Relaxed structures from a DFT study of Mg on Al's site in In3AlAs4 (P-43m)

They can include metastable forms and reference structures, such as a clean host or a free molecule. Learned potentials proposed many of the starting structures, and made any amorphous part.

A periodic cell (Al5As24In18Mg, charge -1), relaxed in r2SCAN+rVV10:
48
Lattice="-5.9727 -5.9727 5.9727 -5.9727 5.9727 5.9727 -5.9727 0 -11.9455" pbc="T T T"
Mg -5.977 0.002 -11.93
As -7.383 1.407 -7.437
Al -5.958 0.002 -6.002
In -8.944 2.954 -6.016
In -8.945 -2.962 -5.947
As -4.559 1.447 -4.571
As -10.455 -4.476 -4.48
As -7.377 -1.397 -4.542
As -10.523 1.443 -4.547
In -11.911 -2.959 -2.969
In -5.97 -2.97 -2.978
In -14.916 -0.04 -2.99
In -8.97 0.013 -2.999
In -2.996 0.04 -3.013
In -11.989 2.956 -2.963
As -10.521 -1.385 -1.403
As -4.517 -1.429 -1.439
As -13.394 1.405 -1.397
As -7.402 1.438 -1.447
As -10.51 4.53 -1.447
In -8.962 -2.963 -0.003
Al -11.963 0.006 0.038
Al -5.959 0.007 -0.037
In -8.964 2.982 -0.003
As -13.406 -1.434 1.435
As -7.4 -1.388 1.401
As -10.519 1.437 1.446
As -4.523 1.411 1.393
As -7.414 4.524 1.443
In -11.953 -2.969 2.974
In -6.005 -2.961 2.966
In -14.919 0.04 3.011
In -8.949 0.013 2.996
In -3.004 -0.036 2.986
In -5.928 2.963 2.963
As -7.454 -4.483 4.479
As -10.544 -1.397 4.54
As -7.394 1.442 4.542
As -4.496 4.484 4.496
As -4.561 -1.435 4.555
As -13.36 1.446 4.572
In -8.97 -2.963 5.933
Al -11.964 -0.001 6.003
Al -5.975 0 5.974
In -8.983 2.951 6.003
As -7.388 -1.439 7.389
As -10.535 1.404 7.433
As -7.459 4.47 7.452

A periodic cell (Al11As48In36Mg, charge -1), relaxed in r2SCAN+rVV10:
96
Lattice="5.9727 11.9455 5.9727 5.9727 5.9727 -11.9455 -5.9727 11.9455 -5.9727" pbc="T T T"
As 1.428 16.488 -13.386
In 2.982 14.933 -11.956
Al -0.001 17.912 -11.956
Al 0.006 11.941 -11.946
In 2.989 20.91 -11.945
As 4.546 10.504 -10.519
As 1.433 13.371 -10.52
As -1.428 16.487 -10.52
As 4.548 16.48 -10.521
As 1.428 19.343 -10.523
As 4.548 22.469 -10.517
In 2.992 11.935 -8.967
In -0.008 14.917 -8.962
In 5.983 14.931 -8.952
In 2.994 17.917 -8.966
In 0.001 20.901 -8.959
In 5.977 20.906 -8.962
In 2.985 23.891 -8.953
In 6.005 8.972 -8.944
In 5.939 26.862 -8.946
As 4.545 7.398 -7.413
As 1.428 10.514 -7.402
As 7.401 10.543 -7.376
As -1.439 13.37 -7.401
As 4.543 13.368 -7.402
As 1.434 16.477 -7.417
As 7.416 16.485 -7.4
As 4.554 19.34 -7.404
As 1.427 22.458 -7.395
As 7.39 22.48 -7.409
As 4.538 25.301 -7.376
Al 0 5.968 -5.968
In 2.984 8.943 -5.982
Mg -5.967 11.935 -5.966
Al -0.009 11.939 -5.976
Al 5.956 11.941 -5.954
In 2.989 14.928 -5.972
Al 0.02 17.914 -5.99
Al 5.989 17.913 -5.973
In 3.001 20.904 -5.975
In 8.951 20.912 -6.006
In 2.979 26.865 -5.963
In -2.97 14.944 -5.942
In 8.946 14.913 -5.938
As 1.444 19.328 -4.571
As 4.573 22.455 -4.559
As 1.426 7.398 -4.54
As -1.439 10.516 -4.546
As 4.529 10.505 -4.54
As -4.488 13.434 -4.488
As 1.424 13.37 -4.545
As 7.375 13.355 -4.529
As 10.459 16.428 -4.486
As -1.403 16.515 -4.546
As 4.552 16.486 -4.547
As 7.418 19.341 -4.547
In 2.981 5.962 -2.983
In -0.01 8.96 -2.992
In 2.98 11.944 -2.98
In -2.977 11.976 -2.979
In 0.001 14.937 -2.985
In 5.972 14.932 -2.973
In -2.976 17.925 -2.978
In 2.994 17.919 -2.989
In 8.948 17.882 -2.974
In 0.036 20.887 -3
In 5.984 20.892 -2.996
In 3 23.855 -2.999
As 1.487 22.402 -1.487
As 1.429 4.53 -1.428
As -1.427 7.395 -1.429
As 4.545 7.396 -1.431
As 1.426 10.507 -1.425
As -1.412 13.377 -1.413
As 4.542 13.368 -1.42
As 1.43 16.496 -1.427
As 7.388 16.482 -1.401
As 4.571 19.329 -1.435
As -1.425 19.359 -1.426
Al 0.001 5.959 -0.001
In 2.995 8.957 0.009
Al 0.002 11.94 0.001
Al 5.974 11.94 0.015
In 2.985 14.933 0.003
Al 0.003 17.93 0.002
In 3.001 20.89 -0.035
As 1.428 7.393 1.428
As 4.547 10.512 1.441
As 1.415 13.372 1.414
As 7.4 13.368 1.445
As 4.537 16.508 1.416
As 1.429 19.362 1.428
In 2.982 11.975 2.98
In 5.941 14.94 2.976
In 2.979 17.925 2.978
As 4.496 13.424 4.494

A periodic cell (Al5As24In18Mg, charge -1), relaxed in HSE06:
48
Lattice="-5.9727 -5.9727 5.9727 -5.9727 5.9727 5.9727 -5.9727 0 -11.9455" pbc="T T T"
Mg -5.976 0.004 -11.938
As -7.389 1.411 -7.432
Al -5.96 0.007 -5.996
In -8.945 2.96 -6.012
In -8.95 -2.968 -5.946
As -4.55 1.446 -4.564
As -10.456 -4.475 -4.476
As -7.382 -1.404 -4.544
As -10.517 1.44 -4.543
In -11.919 -2.962 -2.975
In -5.972 -2.97 -2.979
In -14.921 -0.039 -2.987
In -8.965 0.009 -2.997
In -2.994 0.03 -3.005
In -11.982 2.962 -2.968
As -10.521 -1.393 -1.409
As -4.525 -1.432 -1.436
As -13.392 1.414 -1.404
As -7.402 1.441 -1.446
As -10.511 4.532 -1.441
In -8.96 -2.964 -0.003
Al -11.961 0.008 0.031
Al -5.962 0.009 -0.029
In -8.961 2.986 -0.002
As -13.397 -1.435 1.435
As -7.4 -1.396 1.408
As -10.518 1.441 1.444
As -4.527 1.416 1.402
As -7.411 4.53 1.438
In -11.948 -2.971 2.976
In -5.997 -2.963 2.971
In -14.925 0.031 3.003
In -8.954 0.009 2.993
In -3 -0.039 2.983
In -5.937 2.964 2.965
As -7.459 -4.477 4.473
As -10.537 -1.403 4.541
As -7.402 1.44 4.539
As -4.493 4.476 4.49
As -4.554 -1.431 4.555
As -13.367 1.446 4.563
In -8.969 -2.97 5.937
Al -11.961 0.004 5.996
Al -5.975 0.002 5.973
In -8.978 2.958 6.004
As -7.394 -1.434 7.389
As -10.53 1.41 7.428
As -7.459 4.469 7.456

A periodic cell (Al5As24In18Mg, net moment 1 μB), relaxed in HSE06:
48
Lattice="-5.9727 -5.9727 5.9727 -5.9727 5.9727 5.9727 -5.9727 0 -11.9455" pbc="T T T"
As -7.387 1.414 -7.428
In -8.942 -2.967 -5.957
Al -5.957 0.003 -5.995
In -8.952 2.95 -6.015
As -4.547 1.447 -4.565
As -10.445 -4.452 -4.469
As -7.377 -1.4 -4.538
As -10.518 1.44 -4.542
In -11.93 -2.961 -2.97
In -5.968 -2.98 -2.976
In -14.925 -0.039 -2.99
In -8.964 0.008 -2.996
In -2.993 0.012 -3.003
In -11.982 2.952 -2.971
As -10.519 -1.388 -1.407
As -4.524 -1.433 -1.428
As -13.396 1.414 -1.41
As -7.396 1.44 -1.442
As -10.514 4.53 -1.439
In -8.96 -2.966 -0.003
Al -11.965 0.009 0.027
Al -5.957 0.01 -0.026
In -8.96 2.975 -0.002
As -13.397 -1.435 1.427
As -7.401 -1.389 1.406
As -10.523 1.44 1.44
As -4.522 1.416 1.408
As -7.407 4.529 1.439
In -11.95 -2.981 2.972
In -5.987 -2.96 2.965
In -14.926 0.01 3
In -8.956 0.007 2.993
In -2.996 -0.041 2.988
In -5.935 2.953 2.969
As -7.469 -4.454 4.465
As -10.545 -1.399 4.536
As -7.402 1.441 4.539
As -4.497 4.49 4.494
As -4.554 -1.425 4.555
As -13.372 1.447 4.561
In -8.976 -2.968 5.946
Mg -5.978 -5.961 5.977
Al -11.964 0.002 5.995
Al -5.975 0.001 5.973
In -8.97 2.949 6.009
As -7.396 -1.427 7.39
As -10.533 1.413 7.423
As -7.455 4.482 7.455

A periodic cell (Al5As24In18Mg, charge -1), relaxed in DD-RSH-CAM:
48
Lattice="-5.9727 -5.9727 5.9727 -5.9727 5.9727 5.9727 -5.9727 0 -11.9455" pbc="T T T"
Mg -5.977 0.002 -11.93
As -7.383 1.407 -7.437
Al -5.958 0.002 -6.002
In -8.944 2.954 -6.016
In -8.945 -2.962 -5.947
As -4.559 1.447 -4.571
As -10.455 -4.476 -4.48
As -7.377 -1.397 -4.542
As -10.523 1.443 -4.547
In -11.911 -2.959 -2.969
In -5.97 -2.97 -2.978
In -14.916 -0.04 -2.99
In -8.97 0.013 -2.999
In -2.996 0.04 -3.013
In -11.989 2.956 -2.963
As -10.521 -1.385 -1.403
As -4.517 -1.429 -1.439
As -13.394 1.405 -1.397
As -7.402 1.438 -1.447
As -10.51 4.53 -1.447
In -8.962 -2.963 -0.003
Al -11.963 0.006 0.038
Al -5.959 0.007 -0.037
In -8.964 2.982 -0.003
As -13.406 -1.434 1.435
As -7.4 -1.388 1.401
As -10.519 1.437 1.446
As -4.523 1.411 1.393
As -7.414 4.524 1.443
In -11.953 -2.969 2.974
In -6.005 -2.961 2.966
In -14.919 0.04 3.011
In -8.949 0.013 2.996
In -3.004 -0.036 2.986
In -5.928 2.963 2.963
As -7.454 -4.483 4.479
As -10.544 -1.397 4.54
As -7.394 1.442 4.542
As -4.496 4.484 4.496
As -4.561 -1.435 4.555
As -13.36 1.446 4.572
In -8.97 -2.963 5.933
Al -11.964 -0.001 6.003
Al -5.975 0 5.974
In -8.983 2.951 6.003
As -7.388 -1.439 7.389
As -10.535 1.404 7.433
As -7.459 4.47 7.452

A periodic cell (Al5As24In18Mg, net moment 1 μB), relaxed in DD-RSH-CAM:
48
Lattice="-5.9727 -5.9727 5.9727 -5.9727 5.9727 5.9727 -5.9727 0 -11.9455" pbc="T T T"
As -7.382 1.409 -7.43
In -8.942 -2.965 -5.951
Al -5.954 -0.002 -6.001
In -8.948 2.95 -6.019
As -4.553 1.446 -4.57
As -10.451 -4.457 -4.471
As -7.374 -1.395 -4.539
As -10.52 1.444 -4.547
In -11.927 -2.959 -2.967
In -5.968 -2.98 -2.976
In -14.921 -0.041 -2.989
In -8.969 0.009 -2.999
In -2.995 0.021 -3.006
In -11.988 2.949 -2.971
As -10.521 -1.382 -1.402
As -4.519 -1.433 -1.431
As -13.398 1.409 -1.403
As -7.397 1.435 -1.442
As -10.512 4.527 -1.446
In -8.961 -2.966 -0.004
Al -11.968 0.006 0.034
Al -5.954 0.007 -0.033
In -8.96 2.974 -0.001
As -13.402 -1.435 1.43
As -7.401 -1.383 1.398
As -10.523 1.436 1.441
As -4.52 1.411 1.401
As -7.408 4.527 1.445
In -11.953 -2.982 2.972
In -5.99 -2.958 2.961
In -14.923 0.018 3.003
In -8.95 0.008 2.995
In -2.999 -0.04 2.989
In -5.928 2.95 2.969
As -7.464 -4.457 4.469
As -10.549 -1.394 4.534
As -7.397 1.443 4.542
As -4.503 4.497 4.501
As -4.557 -1.428 4.557
As -13.367 1.445 4.568
In -8.978 -2.963 5.942
Mg -5.979 -5.955 5.98
Al -11.966 -0.003 6
Al -5.974 0 5.973
In -8.973 2.946 6.011
As -7.392 -1.429 7.387
As -10.536 1.406 7.428
As -7.451 4.487 7.449
